Relaxed structures from a DFT study of cyclo[CH2CHCHCHCHCH] adsorbed on Si-terminated C54-TiSi2(111)

They can include metastable forms and reference structures, such as a clean host or a free molecule. Learned potentials proposed many of the starting structures, and made any amorphous part.

A slab (C6H7Si48Ti24), relaxed in rev-vdW-DF2 with the first 30 atoms held:
85
Lattice="11.8869 0 0 -3.2621 11.4608 0 0 0 25" pbc="T T F"
Si 0.07 2.651 6
Si 6.014 2.651 6
Si 2.945 6.471 6
Si 8.889 6.471 6
Si -0.123 10.292 6
Si 5.82 10.292 6
Si 3.042 1.896 6.934
Si 8.986 1.896 6.934
Si -0.026 5.716 6.934
Si 5.917 5.716 6.934
Si 2.849 9.536 6.934
Si 8.792 9.536 6.934
Ti 5.072 0.384 7.256
Ti 11.016 0.384 7.256
Ti 2.004 4.204 7.256
Ti 7.947 4.204 7.256
Ti -1.065 8.024 7.256
Ti 4.879 8.024 7.256
Ti -0.968 3.448 8.19
Ti 4.975 3.448 8.19
Ti 1.907 7.269 8.19
Ti 7.85 7.269 8.19
Ti -1.162 11.089 8.19
Ti 4.782 11.089 8.19
Si 1.062 1.936 8.512
Si 7.005 1.936 8.512
Si 3.937 5.757 8.512
Si 9.88 5.757 8.512
Si 0.868 9.577 8.512
Si 6.812 9.577 8.512
Si 3.988 1.211 9.456
Si 9.936 1.214 9.452
Si 0.93 5.029 9.461
Si 6.872 5.03 9.459
Si -2.143 8.86 9.478
Si 3.8 8.851 9.466
Si 2.922 3.453 9.738
Si 8.866 3.454 9.735
Si -0.149 7.268 9.735
Si 5.796 7.273 9.738
Si 2.735 11.096 9.733
Si 8.669 11.096 9.75
Si -0.044 2.693 10.535
Si 5.897 2.705 10.539
Si 2.829 6.533 10.549
Si 8.763 6.526 10.523
Si -0.229 10.338 10.497
Si 5.709 10.341 10.535
Ti 1.989 1.165 11.149
Ti 7.938 1.179 11.123
Ti -1.08 4.994 11.134
Ti 4.868 5.006 11.133
Ti 7.758 8.839 11.149
Ti 1.784 8.838 11.161
Ti 10.868 0.449 11.891
Ti 4.928 0.452 11.872
Ti 1.868 4.268 11.902
Ti 7.794 4.263 11.896
Ti -1.191 8.105 11.903
Ti 4.73 8.088 11.901
Si 0.746 6.558 12.233
Si 3.8 2.735 12.269
Si 9.743 2.74 12.262
Si 6.684 6.578 12.27
Si 3.604 10.393 12.277
Si -2.378 10.352 12.634
Si 0.194 2.618 12.888
Si 6.14 2.6 12.898
Si 3.08 6.416 12.914
Si 9.028 6.403 12.858
Si 0.038 10.243 12.928
Si 5.938 10.249 12.892
H 2.058 0.873 14.727
C -2.56 10.631 14.709
H 8.39 11.178 14.866
H 8.298 8.719 14.969
C -2.623 9.228 15.028
C -0.08 10.495 15.008
C -1.32 11.355 15.224
C -1.477 8.49 15.339
C -0.22 9.107 15.329
H 0.871 10.96 15.292
H 0.677 8.503 15.487
H -1.558 7.423 15.552
H 1.823 0.098 16.308

A slab (C6H7Si48Ti24), relaxed in rev-vdW-DF2 with the first 30 atoms held:
85
Lattice="11.8869 0 0 -3.2621 11.4608 0 0 0 25" pbc="T T F"
Si 0.07 2.651 6
Si 6.014 2.651 6
Si 2.945 6.471 6
Si 8.889 6.471 6
Si -0.123 10.292 6
Si 5.82 10.292 6
Si 3.042 1.896 6.934
Si 8.986 1.896 6.934
Si -0.026 5.716 6.934
Si 5.917 5.716 6.934
Si 2.849 9.536 6.934
Si 8.792 9.536 6.934
Ti 5.072 0.384 7.256
Ti 11.016 0.384 7.256
Ti 2.004 4.204 7.256
Ti 7.947 4.204 7.256
Ti -1.065 8.024 7.256
Ti 4.879 8.024 7.256
Ti -0.968 3.448 8.19
Ti 4.975 3.448 8.19
Ti 1.907 7.269 8.19
Ti 7.85 7.269 8.19
Ti -1.162 11.089 8.19
Ti 4.782 11.089 8.19
Si 1.062 1.936 8.512
Si 7.005 1.936 8.512
Si 3.937 5.757 8.512
Si 9.88 5.757 8.512
Si 0.868 9.577 8.512
Si 6.812 9.577 8.512
Si 3.995 1.209 9.444
Si 9.943 1.217 9.461
Si 0.932 5.028 9.459
Si 6.854 5.027 9.457
Si -2.135 8.844 9.461
Si 3.806 8.849 9.457
Si 2.928 3.454 9.723
Si -0.142 7.267 9.729
Si 5.795 7.276 9.736
Si 2.728 11.087 9.717
Si 8.672 11.089 9.733
Si 8.847 3.463 9.758
Si -0.029 2.71 10.545
Si 2.83 6.525 10.546
Si 8.757 6.503 10.518
Si -0.246 10.337 10.548
Si 5.699 10.338 10.547
Si 5.883 2.717 10.587
Ti 2.012 1.192 11.123
Ti 7.93 1.189 11.13
Ti -1.071 5.007 11.132
Ti 4.861 5.007 11.108
Ti 1.801 8.82 11.123
Ti 7.744 8.818 11.129
Ti 4.913 0.414 11.859
Ti 10.891 0.436 11.9
Ti 1.901 4.242 11.907
Ti -1.176 8.096 11.889
Ti 4.731 8.093 11.904
Ti 7.776 4.218 12.027
Si 9.798 2.735 12.197
Si 6.674 6.566 12.249
Si 3.968 2.755 12.255
Si 0.763 6.553 12.255
Si -2.305 10.389 12.253
Si 3.626 10.394 12.252
Si 9.012 6.507 12.846
Si 0.242 2.574 12.906
Si 3.101 6.41 12.908
Si 0.03 10.237 12.92
Si 5.962 10.252 12.909
Si 6.269 2.301 13.056
H 9.563 4.419 14.864
C 8.664 3.818 15.021
C 7.431 4.423 15.037
H 7.358 5.51 14.974
C 6.381 2.196 15.053
H 5.297 4.084 15.132
H 5.541 1.556 15.357
C 7.696 1.627 15.376
C 8.803 2.418 15.354
H 7.789 0.549 15.529
H 9.799 2.004 15.517
C 6.235 3.644 15.507
H 6.192 3.707 16.618

A slab (C6H7Si48Ti24), relaxed in rev-vdW-DF2 with the first 30 atoms held:
85
Lattice="11.8869 0 0 -3.2621 11.4608 0 0 0 25" pbc="T T F"
Si 0.07 2.651 6
Si 6.014 2.651 6
Si 2.945 6.471 6
Si 8.889 6.471 6
Si -0.123 10.292 6
Si 5.82 10.292 6
Si 3.042 1.896 6.934
Si 8.986 1.896 6.934
Si -0.026 5.716 6.934
Si 5.917 5.716 6.934
Si 2.849 9.536 6.934
Si 8.792 9.536 6.934
Ti 5.072 0.384 7.256
Ti 11.016 0.384 7.256
Ti 2.004 4.204 7.256
Ti 7.947 4.204 7.256
Ti -1.065 8.024 7.256
Ti 4.879 8.024 7.256
Ti -0.968 3.448 8.19
Ti 4.975 3.448 8.19
Ti 1.907 7.269 8.19
Ti 7.85 7.269 8.19
Ti -1.162 11.089 8.19
Ti 4.782 11.089 8.19
Si 1.062 1.936 8.512
Si 7.005 1.936 8.512
Si 3.937 5.757 8.512
Si 9.88 5.757 8.512
Si 0.868 9.577 8.512
Si 6.812 9.577 8.512
Si 3.999 1.211 9.461
Si 9.944 1.207 9.461
Si 0.924 5.036 9.457
Si 6.873 5.031 9.464
Si -2.137 8.85 9.46
Si 3.795 8.845 9.456
Si 2.919 3.455 9.732
Si 8.868 3.452 9.738
Si -0.139 7.275 9.73
Si 5.799 7.268 9.733
Si 2.728 11.092 9.738
Si 8.675 11.09 9.735
Si -0.048 2.704 10.524
Si 8.777 6.518 10.543
Si -0.234 10.34 10.549
Si 5.699 10.337 10.541
Si 5.9 2.716 10.551
Si 2.8 6.515 10.559
Ti 1.995 1.18 11.141
Ti 7.938 1.184 11.129
Ti -1.062 5.009 11.137
Ti 1.807 8.819 11.132
Ti 7.747 8.818 11.122
Ti 4.857 5.025 11.159
Ti 4.939 0.44 11.908
Ti 10.874 0.436 11.902
Ti 1.884 4.266 11.911
Ti 7.804 4.265 11.901
Ti -1.185 8.068 11.902
Ti 4.732 8.077 11.883
Si 3.841 2.74 12.221
Si 9.753 2.749 12.269
Si 0.844 6.569 12.289
Si 6.692 6.571 12.272
Si -2.315 10.371 12.255
Si 3.625 10.378 12.271
Si 0.199 2.597 12.867
Si 6.168 2.583 12.914
Si 9.031 6.419 12.903
Si 0.021 10.234 12.909
Si 5.96 10.231 12.902
Si 3.15 6.381 13.049
C 3.22 6.261 15.034
H 3.688 4.095 15.178
C 2.885 4.834 15.225
H 2.324 8.238 15.233
H 4.259 6.493 15.31
C 1.587 4.436 15.393
H -0.512 5.078 15.409
H 1.351 3.379 15.524
C 0.525 5.42 15.45
C 0.803 6.741 15.543
H -0.008 7.47 15.615
C 2.22 7.231 15.675
H 2.451 7.353 16.755

A slab (C6H7Si48Ti24), relaxed in rev-vdW-DF2 with the first 30 atoms held:
85
Lattice="11.8869 0 0 -3.2621 11.4608 0 0 0 25" pbc="T T F"
Si 0.07 2.651 6
Si 6.014 2.651 6
Si 2.945 6.471 6
Si 8.889 6.471 6
Si -0.123 10.292 6
Si 5.82 10.292 6
Si 3.042 1.896 6.934
Si 8.986 1.896 6.934
Si -0.026 5.716 6.934
Si 5.917 5.716 6.934
Si 2.849 9.536 6.934
Si 8.792 9.536 6.934
Ti 5.072 0.384 7.256
Ti 11.016 0.384 7.256
Ti 2.004 4.204 7.256
Ti 7.947 4.204 7.256
Ti -1.065 8.024 7.256
Ti 4.879 8.024 7.256
Ti -0.968 3.448 8.19
Ti 4.975 3.448 8.19
Ti 1.907 7.269 8.19
Ti 7.85 7.269 8.19
Ti -1.162 11.089 8.19
Ti 4.782 11.089 8.19
Si 1.062 1.936 8.512
Si 7.005 1.936 8.512
Si 3.937 5.757 8.512
Si 9.88 5.757 8.512
Si 0.868 9.577 8.512
Si 6.812 9.577 8.512
Si 3.998 1.211 9.456
Si 9.93 1.211 9.453
Si 0.931 5.031 9.461
Si 6.869 5.035 9.461
Si -2.14 8.853 9.46
Si 3.792 8.86 9.456
Si 2.921 3.447 9.73
Si 8.864 3.453 9.74
Si -0.147 7.277 9.738
Si 2.731 11.099 9.732
Si 8.677 11.089 9.727
Si 5.788 7.285 9.755
Si -0.053 2.696 10.539
Si 2.829 6.537 10.5
Si 8.773 6.537 10.548
Si -0.235 10.339 10.545
Si 5.678 10.343 10.541
Si 5.904 2.694 10.552
Ti 1.998 1.179 11.117
Ti 7.951 1.175 11.143
Ti -1.081 5.002 11.126
Ti 4.864 4.996 11.136
Ti 1.805 8.829 11.143
Ti 7.737 8.849 11.15
Ti 4.934 0.436 11.903
Ti 10.875 0.452 11.863
Ti 1.851 4.251 11.894
Ti 7.812 4.268 11.906
Ti -1.217 8.092 11.899
Ti 4.762 8.108 11.997
Si 6.709 6.566 12.221
Si 3.812 2.736 12.252
Si 9.753 2.744 12.279
Si 0.717 6.568 12.271
Si -2.331 10.395 12.278
Si 3.695 10.413 12.254
Si 3.046 6.378 12.817
Si 0.2 2.597 12.901
Si 6.14 2.62 12.915
Si 9.043 6.4 12.911
Si 0.005 10.249 12.907
Si 6.017 10.255 12.995
H 7.369 8.443 14.866
H 5.426 6.838 14.984
C 6.145 10.24 15.014
C 5.278 7.916 15.084
H 3.15 7.755 15.202
C 4.015 8.42 15.251
H 6.96 10.936 15.258
C 6.462 8.794 15.386
C 4.828 10.694 15.46
H 7.917 0.304 15.6
C 3.794 9.809 15.559
H 2.789 10.147 15.816
H 6.683 8.723 16.475

A slab (C6H7Si48Ti24), relaxed in rev-vdW-DF2 with the first 30 atoms held:
85
Lattice="11.8869 0 0 -3.2621 11.4608 0 0 0 25" pbc="T T F"
Si 0.07 2.651 6
Si 6.014 2.651 6
Si 2.945 6.471 6
Si 8.889 6.471 6
Si -0.123 10.292 6
Si 5.82 10.292 6
Si 3.042 1.896 6.934
Si 8.986 1.896 6.934
Si -0.026 5.716 6.934
Si 5.917 5.716 6.934
Si 2.849 9.536 6.934
Si 8.792 9.536 6.934
Ti 5.072 0.384 7.256
Ti 11.016 0.384 7.256
Ti 2.004 4.204 7.256
Ti 7.947 4.204 7.256
Ti -1.065 8.024 7.256
Ti 4.879 8.024 7.256
Ti -0.968 3.448 8.19
Ti 4.975 3.448 8.19
Ti 1.907 7.269 8.19
Ti 7.85 7.269 8.19
Ti -1.162 11.089 8.19
Ti 4.782 11.089 8.19
Si 1.062 1.936 8.512
Si 7.005 1.936 8.512
Si 3.937 5.757 8.512
Si 9.88 5.757 8.512
Si 0.868 9.577 8.512
Si 6.812 9.577 8.512
Si 3.989 1.206 9.451
Si 9.941 1.208 9.476
Si 0.924 5.025 9.467
Si 6.862 5.034 9.451
Si -2.136 8.846 9.463
Si 3.801 8.853 9.455
Si 2.924 3.456 9.721
Si -0.145 7.268 9.74
Si 5.794 7.276 9.732
Si 2.722 11.095 9.727
Si 8.679 11.089 9.739
Si 8.865 3.45 9.771
Si -0.043 2.685 10.483
Si 2.83 6.527 10.545
Si 8.764 6.506 10.53
Si 5.697 10.347 10.535
Si 5.876 2.719 10.557
Si -0.246 10.343 10.55
Ti 2 1.195 11.142
Ti 4.864 5.012 11.105
Ti 1.8 8.826 11.13
Ti 7.741 8.821 11.127
Ti 7.933 1.207 11.154
Ti -1.08 4.974 11.178
Ti 4.933 0.442 11.889
Ti 10.879 0.46 11.894
Ti 1.905 4.268 11.896
Ti 7.77 4.258 11.9
Ti -1.193 8.091 11.9
Ti 4.729 8.096 11.899
Si 3.934 2.767 12.246
Si 0.75 6.559 12.257
Si 6.67 6.572 12.269
Si -2.324 10.392 12.256
Si 3.626 10.396 12.251
Si 9.57 2.619 12.735
Si 0.121 2.685 12.791
Si 3.093 6.428 12.908
Si 9.009 6.455 12.878
Si 0.016 10.258 12.917
Si 5.96 10.251 12.885
Si 6.262 2.425 13.012
H 7.845 4.532 14.724
C 9.24 2.844 14.799
C 6.712 2.685 14.991
H 10.139 3.428 15.045
C 9.302 1.467 15.216
C 7.949 3.552 15.219
H 10.275 0.973 15.267
H 5.778 3.146 15.344
C 6.879 1.306 15.372
H 5.992 0.687 15.528
C 8.147 0.729 15.48
H 4.971 11.135 15.749
H 8.022 3.764 16.306
